Relaxed structures: Cr(110) on Y2SiO5(001) (X2 oxyorthosilicate structure)

The metal film is strained to fit the substrate, and the learned potential PET-MAD placed it. DFT then relaxed the substrate's upper half and the film's two nearest planes, with the rest of the film rigid.

The substrate's slab alone (60 O, 12 Si and 24 Y atoms), relaxed in r2SCAN+rVV10:
96
Lattice="-10.7612 6.0694 0 -2.3 -12.1388 0 0 0 26.7429" pbc="T T F"
O -6.126 -6.316 5.5
O -8.947 -0.247 5.5
O -1.006 -0.247 5.5
Y -3.881 -7.128 5.669
Y -6.701 -1.059 5.669
Y -9.522 5.011 5.669
O -2.956 -9.04 5.752
O -5.777 -2.97 5.752
O -8.597 3.099 5.752
O -11.09 -5.138 6.25
O -3.149 -5.138 6.25
O -5.97 0.931 6.25
Y -4.325 -10.495 6.514
O -8.105 -7.99 6.462
Y -7.146 -4.425 6.514
O -10.925 -1.92 6.462
O -2.985 -1.92 6.462
Y -9.966 1.644 6.514
Si -6.663 -7.388 6.63
Si -9.483 -1.318 6.63
Si -1.542 -1.318 6.63
O -5.413 -8.464 6.711
O -8.233 -2.395 6.711
O -11.054 3.674 6.711
Si -10.447 -5.522 7.696
Si -2.506 -5.522 7.696
Y -12.323 -3.008 7.683
Y -4.382 -3.008 7.683
Si -5.326 0.547 7.696
Y -7.203 3.062 7.683
O -10.838 -7.14 7.769
O -2.897 -7.14 7.769
O -8.87 -5.231 7.824
O -5.717 -1.07 7.769
O -11.691 0.838 7.824
O -3.75 0.838 7.824
O -6.441 -6.542 8.027
O -9.261 -0.473 8.027
O -1.32 -0.473 8.027
O -3.615 -9.806 8.432
O -6.436 -3.737 8.432
O -9.256 2.332 8.432
O -11.341 -4.798 8.832
O -3.4 -4.798 8.832
O -6.22 1.272 8.832
Y -4.737 -7.774 9.018
Y -7.558 -1.705 9.018
Y -10.378 4.365 9.018
Y -7.461 -5.25 9.632
Y -10.282 0.82 9.632
Y -2.341 0.82 9.632
O -8.915 -8.387 9.757
O -11.735 -2.318 9.757
O -3.795 -2.318 9.757
O -5.803 -9.334 10.244
O -8.624 -3.265 10.244
O -0.683 -3.265 10.244
O -5.787 -6.521 10.629
O -8.608 -0.451 10.629
O -0.667 -0.451 10.629
O -3.367 -7.855 10.864
Si -9.718 -7.601 10.919
Si -1.777 -7.601 10.919
O -9.312 -5.986 10.855
O -1.372 -5.986 10.855
O -6.187 -1.785 10.864
Si -4.598 -1.532 10.919
O -4.192 0.084 10.855
O -9.008 4.284 10.864
Y -10.678 -4.023 10.982
Y -2.737 -4.023 10.982
Y -5.558 2.046 10.982
Si -2.735 -11.775 12.038
O -3.98 -10.69 11.966
Si -5.556 -5.705 12.038
O -6.8 -4.621 11.966
Si -8.376 0.364 12.038
O -9.621 1.449 11.966
Y -5.091 -8.681 12.167
O -12.049 -5.124 12.223
O -4.108 -5.124 12.223
Y -7.911 -2.611 12.167
O -6.929 0.946 12.223
Y -10.732 3.458 12.167
O -8.999 -8.019 12.324
O -11.82 -1.95 12.324
O -3.879 -1.95 12.324
O -9.266 -4.092 12.905
O -1.325 -4.092 12.905
O -4.145 1.977 12.905
Y -8.337 -6.001 12.951
Y -11.157 0.069 12.951
Y -3.216 0.069 12.951
O -6.102 -6.786 13.156
O -8.922 -0.717 13.156
O -0.982 -0.717 13.156

The strained film alone (96 Cr atoms), relaxed in r2SCAN+rVV10:
96
Lattice="-10.7612 6.0694 0 -2.3 -12.1388 0 0 0 26.7429" pbc="T T F"
Cr -3.775 -10.185 15.351
Cr -7.362 -8.162 15.351
Cr -4.832 -7.909 15.351
Cr -2.303 -7.656 15.351
Cr -10.949 -6.138 15.351
Cr -8.419 -5.886 15.351
Cr -5.89 -5.633 15.351
Cr -3.361 -5.38 15.351
Cr -12.006 -3.862 15.351
Cr -9.477 -3.609 15.351
Cr -6.948 -3.357 15.351
Cr -4.418 -3.104 15.351
Cr -1.889 -2.851 15.351
Cr -10.535 -1.334 15.351
Cr -8.005 -1.081 15.351
Cr -5.476 -0.828 15.351
Cr -2.946 -0.575 15.351
Cr -0.417 -0.322 15.351
Cr -11.592 0.943 15.351
Cr -9.063 1.195 15.351
Cr -6.533 1.448 15.351
Cr -4.004 1.701 15.351
Cr -10.12 3.471 15.351
Cr -7.591 3.724 15.351
Cr -5.568 -9.173 17.444
Cr -3.038 -8.92 17.444
Cr -9.155 -7.15 17.444
Cr -6.626 -6.897 17.444
Cr -4.096 -6.644 17.444
Cr -1.567 -6.391 17.444
Cr -12.742 -5.127 17.444
Cr -10.213 -4.874 17.444
Cr -7.683 -4.621 17.444
Cr -5.154 -4.368 17.444
Cr -2.624 -4.115 17.444
Cr -11.27 -2.598 17.444
Cr -8.741 -2.345 17.444
Cr -6.211 -2.092 17.444
Cr -3.682 -1.84 17.444
Cr -1.152 -1.587 17.444
Cr -9.798 -0.069 17.444
Cr -7.269 0.184 17.444
Cr -4.74 0.437 17.444
Cr -2.21 0.69 17.444
Cr -10.856 2.207 17.444
Cr -8.327 2.46 17.444
Cr -5.797 2.713 17.444
Cr -9.384 4.736 17.444
Cr -3.774 -10.185 19.541
Cr -7.361 -8.162 19.541
Cr -4.832 -7.909 19.542
Cr -2.302 -7.656 19.541
Cr -10.948 -6.139 19.541
Cr -8.419 -5.886 19.542
Cr -5.89 -5.633 19.541
Cr -3.36 -5.38 19.542
Cr -12.006 -3.863 19.542
Cr -9.477 -3.61 19.541
Cr -6.947 -3.357 19.542
Cr -4.418 -3.104 19.541
Cr -1.888 -2.851 19.542
Cr -10.534 -1.334 19.542
Cr -8.005 -1.081 19.541
Cr -5.475 -0.828 19.542
Cr -2.946 -0.575 19.541
Cr -0.417 -0.322 19.542
Cr -11.592 0.942 19.541
Cr -9.062 1.195 19.542
Cr -6.533 1.448 19.541
Cr -4.004 1.701 19.542
Cr -10.12 3.471 19.541
Cr -7.591 3.724 19.542
Cr -5.568 -9.173 21.624
Cr -3.038 -8.921 21.624
Cr -9.155 -7.15 21.624
Cr -6.625 -6.897 21.624
Cr -4.096 -6.644 21.624
Cr -1.567 -6.391 21.624
Cr -12.742 -5.127 21.624
Cr -10.212 -4.874 21.624
Cr -7.683 -4.621 21.624
Cr -5.154 -4.368 21.624
Cr -2.624 -4.116 21.624
Cr -11.27 -2.598 21.624
Cr -8.741 -2.345 21.624
Cr -6.211 -2.092 21.624
Cr -3.682 -1.84 21.624
Cr -1.152 -1.587 21.624
Cr -9.798 -0.069 21.624
Cr -7.269 0.184 21.624
Cr -4.739 0.437 21.624
Cr -2.21 0.689 21.624
Cr -10.856 2.207 21.624
Cr -8.327 2.46 21.624
Cr -5.797 2.713 21.624
Cr -9.384 4.736 21.624
